Relaxed point defects in GeSi7 (P-43m)

Each is one defect in a periodic cell, named by the atoms that it adds and removes. Nearby atoms may have rearranged, and its site needn't be the most stable one. Unless it was free, the lattice is the bulk crystal's, which may come from another functional.

One Ge vacancy (Ge5Si42), loosely relaxed in r2SCAN:
47
Lattice="-5.4685 -5.4685 5.4685 -5.4685 5.4685 5.4685 -5.4685 0 -10.937" pbc="T T T"
Si -6.836 1.374 -6.916
Si -8.152 -2.763 -5.552
Ge -5.458 -0.008 -5.495
Si -8.129 2.771 -5.492
Si -9.462 -4.413 -4.452
Si -12.29 -1.418 -4.088
Si -6.86 -1.396 -4.123
Si -9.524 1.43 -4.14
Si -10.918 2.947 -2.962
Si -10.873 -2.934 -2.945
Si -8.203 0.005 -2.767
Si -13.602 0.021 -2.721
Si -2.787 -0.032 -2.669
Si -5.435 2.714 -2.714
Si -9.53 -1.486 -1.5
Si -12.222 1.498 -1.537
Si -4.176 -1.4 -1.368
Si -6.856 1.358 -1.354
Si -9.527 4.115 -1.441
Si -14.935 -1.044 -1.071
Ge -10.895 -0.002 -0.125
Si -8.199 -2.76 -0.004
Si -8.2 2.75 -0.002
Ge -5.498 0.002 0.117
Si -1.469 -1.051 1.08
Si -9.54 1.357 1.35
Si -9.545 -4.103 1.398
Si -12.22 -1.4 1.359
Si -6.871 4.116 1.438
Si -6.864 -1.482 1.49
Si -4.176 1.503 1.531
Si -13.613 -0.035 2.662
Si -2.799 0.023 2.718
Si -10.965 2.714 2.707
Si -8.196 0.005 2.761
Si -5.526 -2.929 2.936
Si -5.485 2.946 2.96
Si -9.54 -1.394 4.117
Si -4.11 -1.421 4.083
Si -12.322 1.367 4.063
Si -6.875 1.429 4.137
Si -6.939 -4.404 4.444
Si -8.246 -2.757 5.543
Ge -10.943 -0.008 5.489
Ge -5.466 0.011 5.467
Si -8.271 2.773 5.488
Si -9.565 1.373 6.913

Ge in place of one Si atom (Ge13Si83), relaxed in r2SCAN:
96
Lattice="5.4685 10.937 5.4685 5.4685 5.4685 -10.937 -5.4685 10.937 -5.4685" pbc="T T T"
Si 0.004 13.67 -13.672
Si 1.382 15.022 -12.312
Si 2.733 8.2 -10.933
Ge 0.003 10.941 -10.937
Si -2.732 13.671 -10.937
Si 2.736 13.666 -10.932
Ge 0.003 16.409 -10.937
Si 2.733 19.136 -10.934
Si 4.083 9.563 -9.558
Si 1.386 12.32 -9.555
Si -1.379 15.029 -9.56
Si 4.089 15.027 -9.56
Si 1.383 17.789 -9.55
Si 4.088 20.494 -9.559
Si 2.735 5.465 -8.202
Si 0 8.203 -8.2
Si 5.448 8.221 -8.182
Si 2.731 10.933 -8.201
Si 0.005 13.671 -8.21
Si 5.469 13.671 -8.201
Si 2.736 16.398 -8.201
Si 5.47 19.138 -8.203
Si 2.736 21.868 -8.202
Si -1.38 12.326 -6.862
Si 4.083 12.321 -6.854
Si 4.083 17.791 -6.855
Si 4.085 23.26 -6.856
Si 4.077 6.856 -6.847
Si 1.378 9.56 -6.847
Si 6.846 9.562 -6.844
Si 1.378 15.025 -6.85
Si 6.849 15.026 -6.849
Si 1.38 20.495 -6.849
Si 6.848 20.494 -6.848
Ge 0.001 5.472 -5.466
Si -2.735 8.201 -5.464
Si 2.727 8.201 -5.463
Ge -0.002 10.942 -5.467
Ge 5.469 10.941 -5.463
Si -2.714 13.688 -5.487
Si 2.736 13.67 -5.468
Si 8.198 13.664 -5.464
Ge 0.005 16.41 -5.468
Ge 5.469 16.407 -5.469
Si 2.738 19.141 -5.467
Si 1.383 6.852 -4.083
Si -1.373 9.552 -4.088
Si 4.087 9.556 -4.091
Ge -4.087 12.318 -4.086
Si 1.387 12.319 -4.086
Si 6.848 12.32 -4.08
Si -1.375 15.031 -4.091
Si 4.089 15.027 -4.089
Si 9.551 15.021 -4.089
Si 1.388 17.789 -4.089
Si 6.849 17.789 -4.084
Si 4.091 20.498 -4.09
Si 0.003 2.731 -2.735
Si 2.735 5.464 -2.737
Si 0.005 8.197 -2.731
Si 5.468 8.202 -2.731
Si -2.711 10.91 -2.713
Si 2.737 10.929 -2.732
Si 0.003 13.668 -2.736
Si 5.47 13.673 -2.73
Si -2.735 16.399 -2.735
Si 2.735 16.4 -2.733
Si 0.003 19.132 -2.739
Si 2.735 21.869 -2.734
Si 1.38 4.093 -1.385
Si -1.384 6.853 -1.384
Si 4.083 6.852 -1.385
Si 1.378 9.559 -1.38
Si -1.382 12.324 -1.383
Si 4.083 12.323 -1.385
Si 1.379 15.025 -1.381
Si 6.848 15.03 -1.379
Si -1.387 17.79 -1.387
Si 4.082 17.791 -1.384
Si 1.379 20.488 -1.387
Ge 0.002 5.47 0.002
Si 2.736 8.203 0.001
Ge 0.002 10.942 0.002
Ge 5.469 10.939 0.001
Si 2.734 13.67 0.002
Ge 0 16.407 0
Si 1.383 6.855 1.383
Si 4.089 9.558 1.38
Si 1.383 12.32 1.383
Si 6.853 12.321 1.381
Si 4.089 15.026 1.378
Si 1.384 17.786 1.384
Si 2.733 10.932 2.733
Si 2.737 16.398 2.737
Si 4.078 12.324 4.078
Ge 5.446 10.917 5.446

One interstitial Ge atom (Ge7Si42), loosely relaxed in r2SCAN:
49
Lattice="-5.4685 -5.4685 5.4685 -5.4685 5.4685 5.4685 -5.4685 0 -10.937" pbc="T T T"
Si -8.185 0.054 -8.187
Si -9.505 -1.363 -6.837
Si -6.809 1.378 -6.831
Si -8.138 -2.698 -5.46
Ge -5.436 0.001 -5.477
Ge -10.904 -0.011 -5.447
Si -8.146 2.721 -5.411
Ge -9.995 4.763 -4.549
Si -12.299 -1.364 -4.054
Si -6.795 -1.367 -4.073
Si -9.521 1.366 -4.062
Si -9.422 -3.942 -3.957
Si -12.372 4.012 -3.973
Si -2.763 0.088 -2.789
Si -10.928 -2.694 -2.683
Si -8.163 0 -2.72
Si -13.625 0.05 -2.707
Si -10.875 2.705 -2.67
Si -14.911 -1.459 -1.464
Si -9.52 -1.356 -1.357
Si -4.037 -1.355 -1.396
Si -6.816 1.388 -1.371
Si -9.496 4.104 -1.355
Si -6.755 -4.034 -1.292
Si -12.269 1.365 -1.315
Si -8.169 -2.7 0.021
Ge -5.441 -0.007 -0.019
Si -8.168 2.728 0.021
Ge -10.893 -0.007 0.057
Si -9.577 -4.035 1.338
Si -6.815 -1.353 1.393
Si -12.293 -1.349 1.439
Si -9.52 1.388 1.412
Si -4.072 1.364 1.357
Si -6.842 4.104 1.397
Si -5.41 -2.686 2.727
Si -5.47 2.7 2.713
Si -10.914 -2.72 2.755
Si -8.172 0 2.759
Si -13.569 0.091 2.84
Si -10.891 2.747 2.755
Si -6.909 -3.935 4.001
Si -9.537 -1.367 4.114
Si -6.82 1.365 4.109
Ge -6.318 4.789 4.611
Si -8.201 -2.697 5.507
Ge -10.903 -0.006 5.517
Si -8.201 2.714 5.463
Si -9.537 1.373 6.878

One Si vacancy (Ge6Si41), loosely relaxed in r2SCAN:
47
Lattice="-5.4685 -5.4685 5.4685 -5.4685 5.4685 5.4685 -5.4685 0 -10.937" pbc="T T T"
Si -6.876 -1.33 -9.503
Si -6.98 1.709 -7.144
Si -9.57 -1.391 -6.781
Ge -5.458 0.226 -5.706
Si -8.12 -2.71 -5.462
Si -8.281 2.759 -5.476
Ge -11.01 -0.206 -5.254
Ge -10.948 -5.242 -5.232
Si -6.748 -1.263 -4.236
Si -9.587 1.341 -4.086
Si -9.418 -3.762 -3.784
Si -12.457 -1.684 -3.737
Si -8.147 -0.018 -2.815
Si -13.732 -0.011 -2.654
Si -2.734 0.02 -2.735
Si -10.937 2.748 -2.735
Si -9.425 -1.7 -1.736
Si -4.074 -1.4 -1.413
Si -12.287 1.344 -1.387
Si -6.857 1.377 -1.418
Si -9.527 4.136 -1.435
Si -15.127 -1.262 -1.232
Ge -10.861 -0.206 -0.222
Si -8.134 -2.767 -0.061
Ge -5.501 -0.014 -0.026
Si -8.203 2.745 -0.03
Si -9.53 -4.055 1.323
Si -12.3 -1.391 1.312
Si -9.528 1.282 1.269
Si -6.85 -1.393 1.364
Si -4.186 1.367 1.402
Si -6.859 4.069 1.412
Si -10.893 2.735 2.615
Si -10.927 -2.738 2.706
Si -13.583 0.026 2.714
Si -8.2 -0.025 2.733
Si -5.478 -2.736 2.761
Si -2.815 0.034 2.757
Si -5.511 2.737 2.852
Si -6.874 -4.054 4.145
Si -9.552 -1.394 4.099
Si -12.217 1.367 4.065
Si -6.872 1.285 4.201
Si -8.272 -2.765 5.528
Ge -10.903 -0.015 5.491
Si -8.202 2.748 5.499
Si -9.549 1.38 6.883
